Relaxed point defects in Ga7Te10 (R32)

Each is one defect in a periodic cell, named by the atoms that it adds and removes. Nearby atoms may have rearranged, and its site needn't be the most stable one. Unless it was free, the lattice is the bulk crystal's, which may come from another functional.

As in place of one Te atom (AsGa28Te39, charge +1), relaxed in r2SCAN+rVV10:
68
Lattice="-7.1944 -12.461 0 -14.3887 0 0 0 -8.3073 -11.9242" pbc="T T T"
Te -14.406 -16.709 -11.896
Te -4.269 -15.668 -11.893
As -6.519 -8.828 -10.987
Te -10.815 -17.933 -10.888
Te -17.416 -19.034 -10.799
Ga -12.202 -15.674 -10.792
Ga -16.364 -15.245 -10.762
Te -15.104 -12.913 -10.809
Ga -14.746 -19.053 -10.68
Ga -14.477 -8.267 -10.742
Ga -8.465 -16.687 -10.487
Ga -10.409 -9.2 -10.532
Ga -2.936 -11.474 -10.441
Te -12.732 -10.028 -9.69
Te -21.015 -18.385 -9.643
Te -2.396 -9.012 -9.625
Te -8.203 -10.017 -9.255
Te -8.446 -14.597 -9.002
Te -4.73 -12.478 -8.918
Te -12.568 -14.849 -8.279
Te -16.744 -15.924 -8.195
Te -6.544 -6.363 -8.179
Ga -10.186 -15.657 -7.449
Ga -17.304 -13.471 -7.399
Ga -8.347 -8.072 -7.411
Ga -12.16 -9.243 -7.19
Ga -14.364 -16.437 -7.108
Ga -16.302 -9.759 -7.097
Te -10.752 -6.989 -7.132
Ga -14.622 -5.922 -7.093
Te -2.876 -5.838 -7.06
Te -15.042 -12.089 -7.013
Te -10.832 -11.416 -6.686
Te -20.303 -16.612 -5.982
Te -7.101 -12.485 -5.964
Te -14.332 -8.345 -5.964
Te -4.163 -9.283 -5.914
Te -10.089 -14.944 -4.878
Ga -9.031 -11.02 -4.877
Te -7.843 -8.657 -4.878
Ga -7.442 -14.879 -4.823
Te -17.937 -13.725 -4.819
Ga -4.94 -11.479 -4.798
Ga -7.139 -4.037 -4.628
Ga -10.113 -7.254 -4.539
Ga -3.015 -5.128 -4.49
Ga -15.6 -12.501 -4.425
Te -5.427 -5.859 -3.692
Te -9.544 -4.802 -3.697
Te -13.75 -14.129 -3.452
Te -11.911 -8.4 -3.114
Te -15.63 -6.192 -2.977
Te -15.54 -10.459 -2.868
Te -9.616 -11.793 -2.396
Te -5.448 -10.728 -2.297
Te -13.81 -2.397 -2.286
Ga -17.43 -11.455 -1.452
Ga -10.128 -9.345 -1.527
Ga -15.639 -4.127 -1.465
Ga -7.242 -12.46 -1.289
Ga -9.184 -5.627 -1.18
Te -7.901 -7.949 -1.146
Ga -4.99 -5.171 -1.148
Te -3.61 -2.911 -1.088
Te -10.195 -1.661 -1.116
Ga -7.544 -1.761 -0.967
Te -11.517 -5.223 -0.141
Te -7.234 -4.246 -0.022

As in place of one Te atom (AsGa28Te39, atomic moments summing to 0.6 μB), relaxed in r2SCAN+rVV10:
68
Lattice="-7.1944 -12.461 0 -14.3887 0 0 0 -8.3073 -11.9242" pbc="T T T"
Te -14.297 -16.625 -11.895
Te -11.371 -13.446 -11.894
Te -5.911 -8.325 -11.922
Te -17.27 -19.107 -10.832
Ga -14.62 -19.033 -10.774
Te -10.748 -17.887 -10.79
Ga -16.233 -15.175 -10.793
Te -15.056 -12.813 -10.813
Ga -12.118 -15.628 -10.72
Ga -14.367 -8.271 -10.648
Ga -2.944 -11.421 -10.498
Ga -8.418 -16.648 -10.405
Ga -10.212 -9.294 -10.449
Te -20.95 -18.346 -9.564
Te -12.619 -10.033 -9.648
Te -2.366 -8.977 -9.642
Te -4.726 -12.57 -9.052
Te -8.368 -14.615 -8.856
Te -8.44 -10.349 -8.93
Te -16.797 -15.961 -8.316
Te -12.586 -14.891 -8.225
Te -6.593 -6.546 -8.237
Ga -17.324 -13.507 -7.467
Ga -8.424 -8.278 -7.42
Ga -14.4 -16.594 -7.239
Ga -10.162 -15.541 -7.222
Te -15.097 -12.099 -7.1
Ga -16.36 -9.765 -7.116
Ga -12.18 -9.346 -7.095
Te -10.792 -7.081 -7.061
Ga -14.704 -5.96 -7.078
Te -2.931 -5.79 -7.045
Te -4.289 -9.351 -6.049
Te -14.406 -8.372 -5.974
Te -7.219 -12.512 -5.946
Te -11.452 -11.543 -5.937
Te -13.352 -4.388 -5.521
Te -17.987 -13.759 -4.896
As -10.158 -14.916 -4.84
Ga -7.732 -14.87 -4.779
Ga -5.016 -11.517 -4.835
Ga -9.166 -11.091 -4.809
Te -7.914 -8.745 -4.835
Ga -7.227 -4.117 -4.765
Ga -15.635 -12.529 -4.511
Ga -10.13 -7.305 -4.479
Ga -3.079 -4.875 -4.53
Te -5.45 -5.849 -3.768
Te -13.77 -14.216 -3.686
Te -9.56 -4.845 -3.671
Te -15.618 -10.443 -3.015
Te -11.915 -8.324 -2.953
Te -15.693 -6.118 -3.007
Te -9.564 -11.798 -2.257
Te -5.402 -10.765 -2.297
Te -13.78 -2.326 -2.31
Ga -17.38 -11.5 -1.484
Ga -15.569 -4.035 -1.459
Ga -10.104 -9.345 -1.444
Ga -4.978 -5.078 -1.27
Ga -7.19 -12.429 -1.199
Te -3.55 -2.847 -1.169
Ga -7.417 -1.773 -1.152
Te -7.857 -7.932 -1.076
Ga -9.115 -5.606 -1.145
Te -10.066 -1.68 -1.099
Te -18.205 -7.302 -0.517
Te -7.141 -4.19 -0.022

As in place of one Te atom (AsGa56Te79, charge -1), relaxed in r2SCAN+rVV10:
136
Lattice="0 16.6147 5.9621 14.3887 -8.3073 5.9621 14.3887 8.3073 -5.9621" pbc="T T T"
Ga 14.396 8.304 -4.73
Te 16.154 6.585 -3.684
Te 12.023 7.639 -3.681
Te 15.008 10.691 -3.679
Te 20.319 6.276 -2.954
Te 13.157 14.481 -2.981
Ga 11.431 3.105 -1.467
Ga 20.373 8.377 -1.492
Ga 11.365 13.452 -1.464
Ga 12.423 6.878 -1.152
Ga 16.603 7.324 -1.16
Ga 14.135 10.712 -1.153
Te 13.669 4.54 -1.119
Te 17.997 9.573 -1.113
Te 11.486 10.803 -1.11
As 8.557 -0.005 0.012
Te 22.833 0 0.003
Te 7.186 4.106 0.044
Te 21.586 4.153 0.029
Te 2.96 5.134 0.003
Te 17.343 5.147 0.019
Te 10.156 7.31 -0.008
Te 24.545 7.314 -0.004
Te 14.381 8.303 -0.034
Te 15.649 12.457 0.004
Te 14.391 16.611 0.035
Ga 7.064 1.534 1.005
Te 4.365 1.656 1.113
Te 18.683 1.664 1.114
Te 10.789 2.869 1.108
Te 25.197 2.885 1.116
Ga 9.378 5.116 1.132
Ga 5.25 5.541 1.141
Ga 19.624 5.581 1.149
Te 6.478 7.897 1.112
Te 20.869 7.914 1.103
Te 11.487 14.123 1.118
Te 18.004 15.348 1.111
Ga 16.609 17.6 1.148
Te 13.68 20.374 1.111
Ga 14.382 -0.002 1.235
Ga 21.332 1.754 1.16
Ga 23.797 5.135 1.158
Ga 21.583 12.467 1.217
Ga 14.135 14.203 1.153
Ga 12.429 18.035 1.158
Ga 7.201 12.513 1.253
Ga 4.182 -0.975 1.456
Ga 18.554 -0.985 1.472
Ga 13.129 4.1 1.461
Ga 27.551 4.105 1.468
Ga 4.26 9.343 1.474
Ga 18.644 9.344 1.462
Ga 11.348 11.473 1.478
Ga 20.355 16.578 1.461
Ga 11.443 21.796 1.469
Te 16.143 -1.725 2.289
Te 12.002 -0.655 2.281
Te 14.99 2.387 2.28
Te 8.938 10.749 2.289
Te 23.337 10.74 2.28
Te 4.83 11.799 2.28
Te 19.216 11.8 2.282
Te 7.819 14.856 2.331
Te 22.196 14.853 2.281
Te 9.645 -4.158 2.987
Te 20.337 -2.028 2.986
Te 13.158 6.167 2.978
Te 2.462 8.305 2.98
Te 16.857 8.309 2.98
Te 13.152 10.443 2.979
Te 20.341 18.646 2.974
Te 9.649 20.761 2.975
Te 7.809 1.773 3.637
Te 22.183 1.771 3.689
Te 4.822 4.815 3.678
Te 19.21 4.817 3.676
Te 8.942 5.871 3.666
Te 23.34 5.88 3.68
Te 14.979 14.224 3.686
Te 12 17.265 3.676
Te 16.143 18.34 3.675
Ga 11.445 -5.188 4.491
Ga 20.347 0.041 4.5
Ga 11.353 5.147 4.484
Ga 4.261 7.269 4.486
Ga 18.645 7.273 4.498
Ga 13.119 12.511 4.498
Ga 27.546 12.51 4.494
Ga 4.181 17.598 4.508
Ga 18.56 17.607 4.493
Ga 7.197 4.125 4.71
Ga 21.579 4.163 4.746
Ga 14.379 16.619 4.726
Te 13.678 -3.757 4.848
Ga 12.424 -1.42 4.8
Ga 16.605 -0.988 4.816
Ga 14.129 2.412 4.81
Te 11.481 2.497 4.842
Te 6.481 8.717 4.845
Ga 19.623 11.038 4.809
Ga 5.252 11.072 4.817
Ga 9.372 11.497 4.827
Ga 23.791 11.476 4.804
Te 25.192 13.727 4.848
Ga 21.325 14.868 4.805
Te 4.359 14.966 4.85
Te 18.677 14.958 4.849
Te 17.997 1.267 4.855
Te 20.87 8.705 4.857
Te 10.782 13.746 4.856
Ga 7.054 15.092 4.961
Te 14.382 -0.001 5.924
Te 17.34 11.466 5.936
Te 7.179 12.511 5.916
Te 21.579 12.463 5.932
Te 15.649 4.153 5.963
Te 14.388 8.31 5.992
Te 10.158 9.303 5.959
Te 24.55 9.297 5.959
Te 2.961 11.476 5.955
Te 11.491 5.815 7.071
Ga 14.14 5.905 7.112
Te 18.002 7.041 7.077
Ga 16.606 9.29 7.121
Ga 12.423 9.734 7.112
Te 13.66 12.076 7.078
Ga 11.358 3.168 7.427
Ga 11.418 13.506 7.426
Ga 20.377 8.243 7.455
Te 13.151 2.134 8.941
Te 20.32 10.343 8.92
Te 15.001 5.924 9.641
Te 12.013 8.967 9.64
Te 16.148 10.03 9.643
Ga 14.39 8.313 10.689
